Relaxed structures from a DFT study of an O vacancy holding one H in amorphous In-Ga-Zn oxide (In:Ga:Zn = 1:4:1)

They can include metastable forms and reference structures, such as a clean host or a free molecule. Learned potentials proposed many of the starting structures, and made any amorphous part.

A periodic cell (Ga48HIn12O101Zn12, charge +1), relaxed in r2SCAN:
174
Lattice="12.8583 0 0 0 12.8583 0 0 0 12.8583" pbc="T T T"
O 0.764 7.464 0.029
Ga 1.704 9.264 0.029
O 2.6 10.981 0.031
Ga 6.122 10.142 0.119
Ga 11.894 8.174 0.177
In 1.776 0.039 0.294
Ga 9.63 2.457 0.263
Ga 6.473 6.708 0.313
Ga 3.463 5.153 0.502
O 7.444 11.441 0.577
O 5.975 1.171 0.721
O 8.133 5.863 0.719
O 10.995 6.503 0.674
O 11.116 1.561 0.88
O 6.71 8.505 0.873
Zn 11.624 12.432 0.87
O 4.14 3.452 1.013
O 1.512 2.11 1.087
Ga 5.012 12.435 1.288
Zn 7.024 4.302 1.522
Ga 8.999 11.348 1.582
O 8.578 2.873 1.731
O 5.105 10.586 1.669
O 3.409 0.414 1.815
O 0.503 12.241 1.801
In 12.531 2.66 1.925
O 5.884 5.938 1.918
O 1.966 8.971 1.868
Ga 3.1 2.316 2.011
O 11.809 8.77 2.073
O 3.018 5.79 2.235
Zn 7.054 1.522 2.368
Ga 11.289 5.962 2.393
Zn 3.625 9.676 2.394
O 10.583 11.878 2.48
O 11.073 4.145 2.563
O 8.836 9.693 2.56
Ga 0.601 8.18 2.766
O 0.191 6.354 2.874
In 6.837 8.759 2.919
O 8.25 12.77 2.939
O 6.429 3.167 3.097
Ga 4.601 6.44 3.089
Ga 9.437 3.51 3.211
Ga 10.325 8.839 3.205
O 5.639 12.857 3.201
O 1.027 3.545 3.387
Ga 1.639 5.269 3.359
O 10.096 6.99 3.421
O 4.667 8.284 3.467
Ga 0.364 12.777 3.481
Ga 10.048 0.39 3.621
O 11.942 1.261 3.582
O 3.651 2.444 3.805
In 3.739 0.075 4.059
Ga 7.001 11.954 4.053
O 3.416 10.712 4.191
Ga 5.169 3.531 4.295
O 9.604 2.064 4.378
O 8.608 4.598 4.386
O 6.411 10.242 4.411
O 4.759 5.309 4.521
Ga 8.721 6.376 4.524
O 7.223 7.431 4.466
O 0.863 8.572 4.536
O 1.761 0.502 4.56
O 0.025 11.439 4.724
Zn 1.792 2.532 4.835
Zn 1.65 10.253 4.794
O 2.174 5.815 5.011
O 10.653 9.262 5.06
Ga 4.742 9.633 5.09
Zn 11.6 2.338 5.207
O 10.071 12.311 5.277
Ga 11.267 10.936 5.447
O 7.347 12.511 5.811
O 4.557 0.565 5.949
Zn 9.131 3.272 6.033
O 10.977 3.939 5.986
In 0.946 7.103 6.01
O 5.385 3.161 6.164
O 11.85 6.719 6.236
O 9.045 7.072 6.241
In 3.898 6.075 6.329
O 4.703 8.209 6.317
O 12.663 1.548 6.539
Ga 10.578 7.979 6.532
O 2.326 2.7 6.621
In 7.086 7.593 6.717
O 4.656 10.842 6.701
Ga 5.774 12.312 6.748
In 0.646 12.58 6.693
Ga 8.979 12.73 6.745
Ga 3.979 2.057 6.843
O 1.746 10.471 6.774
O 5.857 5.962 7.084
Ga 11.63 5.056 7.235
O 11.914 11.191 7.173
O 8.132 4.305 7.264
H 1.154 9.938 7.329
O 9.297 1.545 7.384
Ga 6.33 4.202 7.366
O 2.316 7.099 7.522
O 0.563 4.868 7.605
O 2.372 12.816 7.801
Ga 3.212 11.182 7.874
O 9.143 11.302 7.929
O 6.572 9.205 8.039
In 0.663 2.746 8.079
O 3.642 4.816 8.09
Ga 4.758 8.723 8.155
O 10.735 8.735 8.214
O 10.516 5.868 8.43
Ga 10.784 10.575 8.475
O 6.392 12.486 8.452
O 4.396 1.931 8.628
Ga 1.993 5.479 8.654
Ga 8.867 5.159 8.805
O 7.718 6.657 8.811
Ga 9.997 2.238 8.942
O 11.523 3.268 8.9
O 3.392 9.68 8.919
In 7.494 10.734 9.182
O 0.448 0.954 9.26
O 5.965 4.076 9.254
Zn 5.881 6.011 9.401
O 4.601 7.39 9.429
Ga 4.026 3.583 9.454
Ga 5.292 0.621 9.584
O 1.994 3.585 9.608
Ga 1.713 8.397 9.619
Ga 2.075 0.151 9.746
O 8.861 3.508 9.723
O 3.93 12.239 9.667
In 11.184 7.291 9.867
O 2.026 6.519 10.174
O 11.131 11.007 10.2
O 1.515 11.267 10.184
O 10.554 1.031 10.309
Ga 8.002 7.546 10.446
O 8.412 9.304 10.406
Zn 7.26 3.264 10.718
O 7.939 12.089 10.721
Ga 12.362 1.232 10.822
Zn 11.557 4.027 10.783
O 12.27 5.8 10.829
O 9.355 6.314 10.804
O 6.126 1.483 10.948
In 3.681 10.756 11.123
Ga 12.791 11.014 11.071
Ga 4.49 7.779 11.249
O 3.932 3.327 11.287
O 6.505 6.921 11.294
Ga 9.547 12.739 11.35
O 2.341 1.108 11.374
O 2.762 8.741 11.372
O 5.351 9.455 11.42
Ga 1.94 3.022 11.456
Zn 9.842 9.995 11.499
O 0.038 2.803 11.56
O 10.816 8.398 11.593
Ga 1.002 6.109 11.668
O 12.67 12.673 11.978
Ga 6.924 0.118 12.156
O 10.184 3.953 12.233
O 8.599 1.139 12.35
O 5.261 11.945 12.261
O 6.64 3.785 12.449
Ga 5.229 2.639 12.478
O 1.87 4.694 12.498
Ga 9.611 5.686 12.548
O 12.839 9.887 12.512
O 4.405 6.546 12.632
O 10.055 11.506 12.715

A periodic cell (Ga48HIn12O101Zn12, charge +1), relaxed in HSE06:
174
Lattice="12.8583 0 0 0 12.8583 0 0 0 12.8583" pbc="T T T"
O 0.764 7.459 0.007
Ga 1.704 9.277 0.021
Ga 6.116 10.143 0.14
Ga 11.902 8.166 0.171
In 1.747 0.048 0.315
Ga 9.644 2.453 0.264
Ga 6.476 6.721 0.317
Ga 3.462 5.146 0.491
O 7.444 11.437 0.593
O 5.987 1.17 0.703
O 8.128 5.867 0.715
O 10.987 6.511 0.684
O 11.133 1.585 0.895
O 6.706 8.511 0.903
Zn 11.612 12.451 0.882
O 4.128 3.439 0.975
O 1.493 2.104 1.135
Ga 5.014 12.441 1.261
Zn 7.022 4.302 1.499
Ga 8.997 11.345 1.594
O 8.592 2.877 1.725
O 5.067 10.6 1.651
O 3.422 0.42 1.77
O 1.972 8.97 1.847
O 0.479 12.239 1.816
O 5.87 5.937 1.901
Ga 3.11 2.305 1.997
In 12.529 2.656 1.979
O 11.812 8.774 2.072
O 3.017 5.772 2.222
Zn 7.054 1.53 2.357
Ga 11.302 5.977 2.399
Zn 3.621 9.671 2.426
O 10.566 11.889 2.491
O 11.075 4.163 2.56
O 8.843 9.691 2.573
Ga 0.608 8.212 2.768
O 0.198 6.385 2.878
In 6.846 8.757 2.937
O 8.243 12.775 2.956
O 6.445 3.18 3.091
Ga 4.593 6.44 3.074
Ga 9.445 3.519 3.203
Ga 10.336 8.848 3.211
O 5.634 12.855 3.188
O 0.99 3.576 3.424
Ga 1.634 5.277 3.35
O 10.113 7.004 3.435
O 4.679 8.278 3.466
Ga 0.365 12.783 3.503
Ga 10.038 0.393 3.635
O 11.928 1.253 3.599
O 3.672 2.481 3.772
In 3.751 0.066 4.036
Ga 6.99 11.965 4.055
O 3.404 10.703 4.215
Ga 5.175 3.549 4.274
O 1.815 0.559 4.413
O 9.604 2.075 4.373
O 8.633 4.617 4.376
O 6.399 10.251 4.394
O 4.763 5.324 4.512
Ga 8.737 6.388 4.529
O 7.246 7.447 4.479
O 0.879 8.612 4.532
Zn 1.817 2.515 4.817
O 0.043 11.505 4.812
Zn 1.634 10.305 4.881
O 2.19 5.856 4.98
O 10.681 9.278 5.067
Ga 4.743 9.637 5.094
Zn 11.596 2.316 5.237
O 10.061 12.311 5.288
Ga 11.278 10.959 5.456
O 7.336 12.498 5.819
O 4.566 0.565 5.926
Zn 9.13 3.281 6.015
O 10.985 3.928 6.008
In 0.957 7.123 5.968
O 5.387 3.172 6.142
O 9.054 7.094 6.244
In 3.905 6.088 6.312
O 11.873 6.74 6.258
O 4.703 8.22 6.321
O 12.72 1.542 6.529
Ga 10.59 7.99 6.532
O 2.347 2.716 6.61
In 7.094 7.592 6.72
O 4.649 10.847 6.693
Ga 5.762 12.313 6.75
Ga 3.99 2.057 6.815
Ga 8.965 12.712 6.754
O 1.697 10.45 6.865
In 0.523 12.567 6.994
O 5.859 5.976 7.072
O 8.114 4.295 7.244
Ga 11.642 5.069 7.227
O 11.834 11.186 7.217
O 9.308 1.519 7.389
Ga 6.314 4.213 7.352
H 1.22 9.822 7.428
O 2.321 7.093 7.473
O 0.564 4.868 7.613
O 2.388 12.801 7.81
Ga 3.207 11.167 7.865
O 9.107 11.279 7.934
O 6.579 9.191 8.037
In 0.683 2.763 8.062
O 3.651 4.834 8.083
Ga 4.765 8.717 8.16
O 10.732 8.707 8.231
O 10.516 5.842 8.434
Ga 10.722 10.535 8.512
O 6.361 12.454 8.462
O 4.429 1.931 8.594
Ga 2.005 5.509 8.621
Ga 8.86 5.137 8.768
O 7.722 6.633 8.819
Ga 10.006 2.226 8.937
O 11.541 3.233 8.902
O 3.451 9.715 8.945
O 0.443 0.905 9.201
O 5.962 4.08 9.235
In 7.478 10.724 9.192
Ga 4.025 3.571 9.423
Zn 5.879 6.011 9.404
O 4.607 7.393 9.437
Ga 5.29 0.625 9.583
O 2.011 3.564 9.575
O 8.863 3.5 9.697
Ga 1.673 8.417 9.666
O 3.917 12.271 9.719
Ga 2.085 0.133 9.77
In 11.147 7.26 9.883
O 1.473 11.26 10.144
O 2.005 6.521 10.153
O 11.105 11.005 10.214
O 10.559 1.013 10.297
Ga 7.997 7.533 10.446
O 8.409 9.291 10.394
Zn 7.257 3.253 10.692
O 7.953 12.069 10.726
Ga 12.371 1.214 10.785
Zn 11.558 4.019 10.778
O 12.263 5.799 10.827
O 9.355 6.325 10.825
O 6.148 1.472 10.936
In 3.7 10.753 11.125
Ga 12.778 11.011 11.074
O 3.938 3.275 11.248
O 6.506 6.931 11.304
Ga 4.486 7.78 11.253
Ga 9.562 12.723 11.349
O 2.283 1.104 11.38
Ga 1.945 3.02 11.419
O 2.764 8.745 11.377
O 0.049 2.787 11.499
O 5.344 9.449 11.45
Zn 9.828 9.979 11.514
O 10.835 8.4 11.583
Ga 1 6.102 11.652
O 12.652 12.671 11.965
Ga 6.942 0.112 12.151
O 10.176 3.951 12.226
O 8.623 1.127 12.347
O 5.285 11.939 12.252
O 6.641 3.778 12.429
Ga 5.236 2.634 12.458
O 1.887 4.687 12.457
O 12.839 9.877 12.504
Ga 9.611 5.681 12.558
O 4.4 6.536 12.615
O 10.047 11.497 12.726
O 2.568 11.007 12.839
